Relaxed structures from a DFT study of an adatom of Al on free-standing monolayer 1T-PtS2

They can include metastable forms and reference structures, such as a clean host or a free molecule. Learned potentials proposed many of the starting structures, and made any amorphous part.

A slab (AlPt64S128, net moment 1 μB), relaxed in r2SCAN+rVV10:
193
Lattice="28.1884 0 0 -14.0942 24.4119 0 0 0 18" pbc="T T F"
S 8.796 1.018 7.32
S 12.32 1.016 7.286
S 15.834 1.011 7.289
S 19.322 1.011 7.322
S 22.649 1.132 7.262
S 7.041 4.074 7.34
S 10.553 4.079 7.29
S 14.069 4.08 7.26
S 17.588 4.086 7.259
S 21.147 4.085 7.343
S 8.793 7.14 7.319
S 12.31 7.143 7.28
S 15.837 7.14 7.261
S 19.379 7.128 7.289
S 10.554 10.203 7.332
S 14.079 10.197 7.298
S 17.615 10.182 7.29
S 21.156 10.164 7.319
S -5.27 13.212 7.335
S 15.849 13.239 7.332
S 19.386 13.224 7.322
S -3.51 16.261 7.342
S -1.752 19.312 7.332
S -3.525 22.368 7.317
S 0.002 22.366 7.317
S 5.256 1.011 7.399
S 3.6 4.109 7.359
S 1.734 7.075 7.436
S 5.273 7.129 7.37
S 22.928 7.098 7.376
S -3.506 10.15 7.367
S 0.001 10.146 7.39
S 3.517 10.161 7.384
S 7.035 10.19 7.364
S -1.749 13.206 7.356
S 1.769 13.213 7.371
S 5.289 13.234 7.387
S 8.807 13.26 7.394
S 12.32 13.26 7.371
S -7.037 16.269 7.351
S 0.014 16.261 7.352
S 3.54 16.274 7.385
S 7.065 16.304 7.436
S 14.083 16.299 7.414
S 17.621 16.283 7.379
S -8.803 19.319 7.415
S -5.28 19.313 7.35
S 1.778 19.314 7.357
S 5.314 19.326 7.425
S -7.055 22.365 7.373
S 3.532 22.366 7.366
S 24.723 4.024 7.518
S -1.753 7.078 7.452
S 10.578 16.337 7.47
S 15.867 19.348 7.513
S 8.85 19.374 7.547
S -10.581 22.353 7.517
S 7.084 22.363 7.473
S -0.055 3.958 7.632
S 12.333 19.433 7.604
S 1.658 0.976 7.651
S 26.458 0.92 7.797
S 10.687 22.439 7.795
S 14.142 22.381 7.754
Pt 14.079 0.001 8.544
Pt 12.321 3.058 8.524
Pt 15.827 3.063 8.511
Pt 19.328 3.073 8.533
Pt 10.565 6.113 8.541
Pt 14.077 6.115 8.509
Pt 17.592 6.117 8.513
Pt 12.325 9.166 8.548
Pt 15.846 9.163 8.527
Pt 19.372 9.158 8.544
Pt 7.062 -0.001 8.604
Pt 10.572 0 8.552
Pt 17.575 0.006 8.579
Pt 21.055 0.024 8.64
Pt 5.301 3.06 8.625
Pt 8.813 3.056 8.565
Pt 22.814 3.08 8.65
Pt 3.535 6.095 8.646
Pt 7.053 6.11 8.587
Pt 21.116 6.116 8.578
Pt -1.76 9.143 8.646
Pt 1.762 9.14 8.643
Pt 22.901 9.15 8.597
Pt 5.286 9.156 8.622
Pt 8.807 9.165 8.585
Pt -7.042 12.197 8.569
Pt -3.517 12.195 8.596
Pt 0.006 12.195 8.616
Pt 3.527 12.202 8.625
Pt 7.048 12.214 8.628
Pt 10.569 12.218 8.613
Pt 14.092 12.211 8.578
Pt 17.618 12.202 8.559
Pt -8.794 15.242 8.595
Pt -5.271 15.243 8.588
Pt -1.752 15.246 8.595
Pt 15.865 15.247 8.619
Pt 1.768 15.251 8.614
Pt 5.29 15.261 8.647
Pt -7.022 18.291 8.619
Pt -3.51 18.297 8.586
Pt 0.005 18.301 8.591
Pt 3.525 18.308 8.633
Pt -5.268 21.352 8.591
Pt -1.759 21.355 8.566
Pt 1.753 21.357 8.591
Pt 1.79 3.041 8.75
Pt -0.004 6.079 8.735
Pt 24.655 6.1 8.693
Pt 8.814 15.272 8.679
Pt 12.337 15.264 8.668
Pt -10.537 18.282 8.682
Pt 7.051 18.321 8.711
Pt 14.119 18.291 8.737
Pt -8.768 21.341 8.682
Pt 5.273 21.364 8.662
Pt -10.534 24.4 8.744
Pt 24.483 0.084 8.79
Pt 10.58 18.329 8.792
Pt 8.81 21.384 8.822
Pt 26.384 3.048 8.929
Pt -12.256 21.315 8.858
Pt 12.403 21.328 9.028
Pt -13.989 24.323 9.081
S 7.079 2.035 9.846
S 10.584 2.036 9.793
S 14.079 2.046 9.77
S 17.57 2.064 9.779
S 21.027 2.076 9.839
S 8.827 5.09 9.809
S 12.332 5.092 9.769
S 15.832 5.099 9.753
S 19.327 5.106 9.785
S 7.063 8.138 9.844
S 10.579 8.137 9.803
S 14.09 8.138 9.771
S 17.599 8.14 9.772
S 21.113 8.15 9.821
S -5.292 11.186 9.831
S 12.34 11.18 9.825
S 15.858 11.178 9.798
S 19.375 11.18 9.801
S -7.034 14.219 9.828
S -3.516 14.229 9.837
S 17.634 14.213 9.835
S -5.256 17.27 9.843
S -1.754 17.283 9.835
S -3.504 20.336 9.826
S -0.01 20.341 9.827
S -5.256 23.394 9.825
S -1.766 23.397 9.799
S 1.719 23.398 9.825
S 3.584 2.057 9.94
S 1.806 5.081 9.946
S 5.322 5.094 9.866
S 22.839 5.127 9.908
S 3.534 8.137 9.887
S -3.547 8.156 9.888
S 0.005 8.151 9.912
S -1.763 11.192 9.863
S 1.766 11.185 9.869
S 5.29 11.19 9.872
S 8.816 11.184 9.855
S 0.003 14.234 9.852
S 3.521 14.235 9.872
S 7.046 14.234 9.897
S 10.578 14.227 9.903
S 14.111 14.216 9.865
S -8.763 17.248 9.877
S 15.894 17.235 9.919
S 1.753 17.287 9.857
S 5.267 17.287 9.906
S -6.986 20.319 9.877
S 3.491 20.346 9.872
S -8.728 23.388 9.914
S 5.204 23.408 9.89
S -1.793 5.148 10.025
S 8.799 17.279 9.972
S 12.36 17.258 9.98
S -10.456 20.274 9.992
S 6.995 20.35 9.966
S 8.658 23.476 9.985
S 14.219 20.2 10.125
S 10.537 20.317 10.133
S -12.119 23.339 10.146
S 24.485 2.163 10.165
Al 26.093 0.463 10.464
S -0.33 1.891 10.514
S 12.977 22.93 10.741

A slab (AlPt25S50, charge -1), relaxed in r2SCAN+rVV10:
76
Lattice="17.6178 0 0 -8.8089 15.2574 0 0 0 18" pbc="T T F"
S 12.069 1.133 7.266
S 3.672 4.197 7.307
S 5.227 1.016 7.419
S 8.731 1.017 7.371
S 7.013 4.109 7.364
S 10.516 4.115 7.36
S 8.785 7.142 7.408
S -1.78 13.198 7.446
S 14.137 4.02 7.539
S -1.761 7.084 7.506
S 1.732 7.101 7.496
S 12.346 7.106 7.455
S 5.275 7.187 7.459
S -3.516 10.146 7.485
S 0.001 10.146 7.478
S 10.578 10.182 7.528
S -5.308 13.188 7.539
S 1.78 13.196 7.48
S -0.07 3.961 7.649
S 3.541 10.199 7.55
S 7.033 10.254 7.579
S 1.633 0.976 7.658
S 8.835 13.209 7.742
S 15.872 0.914 7.795
S 5.385 13.274 7.778
Pt 5.263 3.067 8.642
Pt 8.765 3.064 8.604
Pt 12.228 3.077 8.649
Pt 7.011 0 8.657
Pt 10.491 0.013 8.653
Pt 3.523 6.107 8.696
Pt 7.028 6.115 8.659
Pt 10.545 6.103 8.657
Pt 14.085 6.08 8.741
Pt -1.756 9.13 8.732
Pt 1.757 9.144 8.741
Pt 8.815 9.136 8.74
Pt 12.346 9.124 8.732
Pt -3.51 12.182 8.734
Pt -0.008 12.195 8.704
Pt 13.925 0.069 8.816
Pt 1.761 3.033 8.76
Pt -0.006 6.07 8.771
Pt 5.281 9.172 8.79
Pt 3.517 12.219 8.818
Pt -5.28 15.246 8.757
Pt 15.808 3.032 8.937
Pt -6.997 12.157 8.866
Pt 7.096 12.155 9.004
Pt -8.731 15.159 9.069
S 7.026 2.039 9.879
S 10.481 2.048 9.868
S 3.55 2.061 9.935
S 5.29 5.082 9.903
S 8.782 5.075 9.877
S 12.274 5.087 9.943
S -0.051 14.24 9.928
S 1.803 5.058 9.954
S -3.522 8.113 9.976
S 0.004 8.125 9.981
S 3.509 8.122 9.997
S 7.055 8.107 9.974
S 10.573 8.093 9.954
S -5.211 11.123 10.026
S -1.748 11.173 9.965
S 1.724 11.183 9.983
S -3.498 14.231 9.959
S 3.379 14.302 9.988
S -1.79 5.119 10.052
S 8.902 11.049 10.125
S 5.239 11.164 10.129
S -6.874 14.179 10.15
S 13.913 2.12 10.176
Al 15.533 0.482 10.525
S -0.267 1.899 10.455
S 7.653 13.76 10.734

A slab (AlPt25S50, charge -1), relaxed in rev-vdW-DF2:
76
Lattice="17.756 0 0 -8.878 15.3771 0 0 0 18" pbc="T T F"
S 15.664 1.208 7.035
S 8.855 1.04 7.25
S 12.355 1.043 7.202
S 10.593 4.135 7.225
S 14.151 4.156 7.2
S 12.405 7.188 7.249
S 5.29 1.007 7.349
S 0.015 4.072 7.288
S 3.546 4.079 7.319
S 7.075 4.109 7.283
S -1.775 7.177 7.27
S 1.784 7.165 7.278
S 5.322 7.179 7.288
S 8.857 7.196 7.283
S 0.01 10.246 7.285
S 3.565 10.25 7.278
S -3.544 10.263 7.332
S 7.119 10.267 7.319
S 10.651 10.292 7.348
S -1.782 13.315 7.332
S 1.775 13.326 7.271
S 5.358 13.329 7.289
S 1.822 0.934 7.454
S -5.304 13.314 7.465
S 8.98 13.333 7.454
Pt 12.39 3.098 8.443
Pt 10.634 0.008 8.498
Pt 14.141 0.046 8.465
Pt 17.679 0.045 8.486
Pt 8.858 3.085 8.505
Pt 15.909 3.108 8.464
Pt -0.001 6.139 8.516
Pt 3.549 6.145 8.538
Pt 7.092 6.157 8.533
Pt 10.635 6.163 8.505
Pt 14.188 6.164 8.497
Pt -1.759 9.214 8.539
Pt 1.786 9.22 8.522
Pt 5.331 9.232 8.538
Pt 0.019 12.294 8.539
Pt 3.561 12.309 8.516
Pt 1.785 3.054 8.58
Pt 5.317 3.069 8.571
Pt -5.316 9.217 8.555
Pt 8.879 9.238 8.57
Pt -3.511 12.278 8.634
Pt 7.125 12.305 8.58
Pt -1.762 15.372 8.556
Pt -7.046 12.262 8.724
Pt -5.264 15.347 8.725
S 10.644 2.064 9.722
S 14.138 2.089 9.688
S 12.412 5.127 9.721
S -0.08 2.076 9.754
S 7.117 2.05 9.788
S -1.793 5.14 9.756
S 1.765 5.135 9.781
S 5.327 5.133 9.791
S 8.872 5.129 9.763
S -3.535 8.188 9.784
S 0.015 8.185 9.766
S 3.554 8.2 9.773
S 7.096 8.197 9.791
S 10.661 8.188 9.787
S -1.713 11.24 9.819
S 1.797 11.271 9.766
S 5.314 11.281 9.781
S 0.02 14.345 9.784
S 3.53 14.36 9.757
S 7.039 14.409 9.755
S 3.564 2.077 9.876
S -5.248 11.196 9.898
S 8.861 11.252 9.875
S -3.442 14.324 9.899
S -6.557 14.037 10.285
Al -8.521 15.173 10.965

A slab (AlPt64S128, charge -1), relaxed in r2SCAN+rVV10:
193
Lattice="28.1884 0 0 -14.0942 24.4119 0 0 0 18" pbc="T T F"
S 26.096 1.208 7.088
S 22.827 1.035 7.245
S 21.083 4.103 7.237
S 24.612 4.126 7.246
S 8.812 1.021 7.322
S 12.327 1.022 7.295
S 15.841 1.024 7.278
S 19.348 1.026 7.265
S 0.013 4.031 7.34
S 7.04 4.055 7.341
S 10.559 4.071 7.31
S 14.076 4.078 7.287
S 17.583 4.085 7.263
S -1.764 7.115 7.293
S 1.767 7.1 7.31
S 5.284 7.105 7.32
S 8.8 7.116 7.313
S 12.317 7.127 7.299
S 15.831 7.135 7.281
S 19.348 7.142 7.264
S 22.88 7.143 7.266
S -3.526 10.172 7.281
S 0.005 10.162 7.284
S 3.528 10.161 7.295
S 7.046 10.167 7.304
S 10.564 10.176 7.305
S 14.081 10.182 7.299
S 17.601 10.183 7.287
S 21.128 10.181 7.279
S -5.286 13.223 7.288
S -1.757 13.219 7.281
S 1.769 13.217 7.281
S 5.292 13.219 7.291
S 8.812 13.226 7.304
S 12.332 13.233 7.313
S 15.849 13.232 7.311
S 19.373 13.225 7.296
S -7.043 16.275 7.316
S -3.516 16.272 7.297
S 0.008 16.27 7.283
S 3.533 16.271 7.281
S 7.059 16.276 7.295
S 10.583 16.284 7.32
S 14.102 16.288 7.342
S 17.617 16.27 7.323
S -5.276 19.321 7.336
S -1.756 19.321 7.297
S 1.768 19.324 7.281
S 5.296 19.326 7.283
S 8.829 19.332 7.309
S -3.521 22.374 7.316
S 0 22.378 7.287
S 3.522 22.379 7.28
S 7.05 22.382 7.292
S 10.609 22.385 7.339
S 5.259 0.988 7.411
S 3.527 4.038 7.366
S -8.793 19.334 7.39
S 12.361 19.338 7.366
S 15.868 19.363 7.412
S -7.046 22.36 7.39
S 1.823 0.922 7.496
S -10.54 22.36 7.53
S 14.207 22.372 7.497
Pt 14.093 0 8.535
Pt 17.606 0.003 8.524
Pt 21.109 0.012 8.523
Pt 24.591 0.054 8.516
Pt 28.102 0.05 8.475
Pt 12.328 3.054 8.545
Pt 15.842 3.058 8.525
Pt 19.348 3.066 8.502
Pt 22.855 3.079 8.477
Pt 26.344 3.088 8.516
Pt 14.082 6.109 8.537
Pt 17.597 6.115 8.516
Pt 21.113 6.123 8.503
Pt 24.639 6.125 8.524
Pt 1.76 9.145 8.54
Pt -1.764 9.153 8.53
Pt 12.325 9.159 8.549
Pt 15.845 9.162 8.537
Pt 19.367 9.164 8.525
Pt 22.894 9.163 8.525
Pt -7.048 12.207 8.535
Pt -3.52 12.203 8.53
Pt 0.005 12.2 8.527
Pt 3.527 12.201 8.534
Pt 7.048 12.206 8.545
Pt 17.614 12.209 8.546
Pt -5.274 15.249 8.547
Pt -1.751 15.25 8.533
Pt 1.771 15.252 8.527
Pt 5.291 15.257 8.534
Pt 0.012 18.303 8.533
Pt 3.532 18.308 8.526
Pt 7.055 18.315 8.539
Pt -1.748 21.355 8.547
Pt 1.766 21.359 8.529
Pt 5.286 21.363 8.53
Pt 10.582 -0.002 8.559
Pt 1.777 3.025 8.627
Pt 5.283 3.039 8.624
Pt 8.812 3.049 8.575
Pt -0.008 6.091 8.552
Pt 3.52 6.092 8.575
Pt 7.044 6.099 8.571
Pt 10.565 6.104 8.556
Pt 5.283 9.149 8.552
Pt 8.804 9.154 8.554
Pt 10.569 12.21 8.554
Pt 14.09 12.211 8.556
Pt -8.802 15.249 8.559
Pt 8.813 15.262 8.551
Pt 12.335 15.262 8.571
Pt 15.86 15.256 8.575
Pt -10.55 18.292 8.614
Pt -7.022 18.291 8.595
Pt -3.505 18.298 8.558
Pt 10.578 18.317 8.575
Pt 14.104 18.318 8.624
Pt -5.258 21.348 8.594
Pt 8.815 21.373 8.552
Pt 12.363 21.361 8.627
Pt -7.022 24.402 8.614
Pt -8.759 21.332 8.695
Pt -12.27 21.319 8.785
Pt -10.503 24.379 8.784
S 21.109 2.057 9.743
S 24.577 2.085 9.739
S 22.867 5.102 9.743
S -0.076 2.046 9.808
S 7.072 2.033 9.847
S 10.585 2.031 9.807
S 14.094 2.033 9.783
S 17.602 2.039 9.766
S -1.793 5.116 9.796
S 1.748 5.099 9.821
S 5.289 5.095 9.833
S 8.813 5.089 9.815
S 12.331 5.087 9.794
S 15.847 5.091 9.774
S 19.358 5.098 9.752
S -0.008 8.14 9.782
S 3.518 8.14 9.799
S 7.045 8.142 9.806
S 10.567 8.14 9.801
S 14.089 8.141 9.79
S 17.609 8.143 9.774
S 21.13 8.148 9.767
S -3.534 8.162 9.783
S -5.283 11.194 9.779
S -1.758 11.189 9.774
S 1.762 11.187 9.778
S 5.284 11.19 9.789
S 8.805 11.191 9.798
S 12.328 11.19 9.801
S 15.854 11.189 9.794
S 19.381 11.19 9.784
S -7.033 14.229 9.795
S -3.508 14.231 9.783
S 0.012 14.233 9.774
S 3.528 14.238 9.777
S 7.045 14.241 9.789
S 10.565 14.24 9.806
S 14.094 14.236 9.816
S 17.628 14.23 9.807
S -8.78 17.256 9.834
S -5.251 17.266 9.814
S -1.737 17.278 9.788
S 1.774 17.286 9.774
S 5.288 17.293 9.777
S 8.803 17.295 9.798
S 12.326 17.285 9.834
S 15.87 17.271 9.847
S -3.484 20.326 9.813
S 0.016 20.334 9.783
S 3.525 20.34 9.774
S 7.041 20.349 9.781
S 10.552 20.349 9.821
S -5.24 23.388 9.833
S -1.745 23.388 9.794
S 1.758 23.39 9.778
S 5.259 23.391 9.782
S 8.767 23.407 9.795
S 12.282 23.455 9.808
S 3.544 2.064 9.928
S -6.971 20.299 9.878
S 14.079 20.311 9.928
S -10.481 20.246 9.955
S -8.68 23.366 9.955
S -11.82 23.099 10.342
Al -13.776 24.224 10.912
